Relaxed structures: In0.5Al0.5As/AlAs0.5Sb0.5 on InP(001)

Each layer is strained to the substrate's lattice, and an alloy is one quasirandom cell.

A superlattice of the two layers (Al36As38In12Sb10), relaxed in r2SCAN:
96
Lattice="8.3226 0 0 0 8.3226 0 0 0 35.3528" pbc="T T T"
Al 4.177 4.086 0.615
Al 8.304 4.168 0.554
In 8.275 8.313 0.63
Al 4.2 0.073 0.663
As 2.066 4.143 1.91
As 2.178 0.02 2.042
As 6.252 4.236 1.993
As 6.133 8.249 2.165
In 2.121 6.202 3.55
Al 6.207 6.195 3.531
In 2.1 2.123 3.591
In 6.227 2.131 3.599
As 8.211 6.233 4.957
As 0.004 2.081 5.134
As 4.281 6.121 5.076
As 4.162 2.19 5.213
Al 4.195 4.197 6.619
In 8.283 4.21 6.632
In 4.198 8.28 6.613
In 8.279 8.266 6.626
As 2.19 4.281 8.041
As 6.124 4.167 8.161
As 2.081 8.211 8.159
As 6.235 8.32 8.277
In 2.119 2.121 9.564
Al 6.206 2.116 9.579
Al 2.116 6.206 9.562
Al 6.207 6.209 9.575
As 0.002 6.117 10.873
As 8.217 2.199 10.986
As 4.159 6.234 10.994
As 4.271 2.085 11.11
Al 4.192 4.197 12.432
Al 8.288 4.197 12.42
Al 4.185 8.284 12.414
In 8.298 8.285 12.379
As 2.078 4.171 13.732
As 2.175 8.316 13.813
As 6.24 4.284 13.852
As 6.146 8.198 13.889
In 6.212 2.076 15.317
In 2.11 2.106 15.355
In 2.095 6.219 15.383
Al 6.228 6.246 15.376
As 8.304 2.065 16.888
As 4.272 6.245 16.892
As 8.214 6.256 16.856
As 4.18 2.081 16.971
Al 8.219 4.153 18.199
Al 8.299 0.008 18.26
Al 4.274 4.181 18.267
Al 4.183 8.308 18.304
As 2.061 0.003 19.649
As 6.261 0.011 19.682
As 6.272 4.145 19.709
Sb 2.061 4.169 19.711
Al 6.326 6.25 21.043
Al 6.256 2.065 21.101
Al 2.075 1.96 21.179
Al 1.978 6.376 21.151
As 4.194 2.026 22.523
As 8.298 2.042 22.531
Sb 4.187 6.273 22.6
As 8.278 6.288 22.555
Al 8.315 4.157 23.868
Al 8.223 0.014 23.982
Al 4.162 4.014 23.985
Al 4.28 0.127 24.103
Sb 2.05 0.041 25.54
As 6.293 0.056 25.524
Sb 2.038 4.112 25.539
Sb 6.279 4.129 25.542
Al 6.252 6.378 26.962
Al 6.357 1.966 27.085
Al 2.083 6.241 27.088
Al 1.946 2.071 27.212
Sb 4.193 2.034 28.622
As 8.269 2.029 28.648
Sb 4.21 6.296 28.636
Sb 8.285 6.275 28.642
Al 8.201 4.037 30.073
Al 8.315 0.108 30.205
Al 4.305 4.156 30.158
Al 4.162 0.016 30.318
As 6.28 0.038 31.648
Sb 2.068 4.123 31.565
As 6.278 4.117 31.62
As 2.038 0.059 31.653
Al 6.347 6.231 32.949
Al 1.964 6.327 33.017
Al 6.241 2.084 33.08
Al 2.094 2.019 33.175
As 8.299 6.168 34.442
As 4.202 2.061 34.54
As 8.295 2.154 34.475
Sb 4.175 6.259 34.462
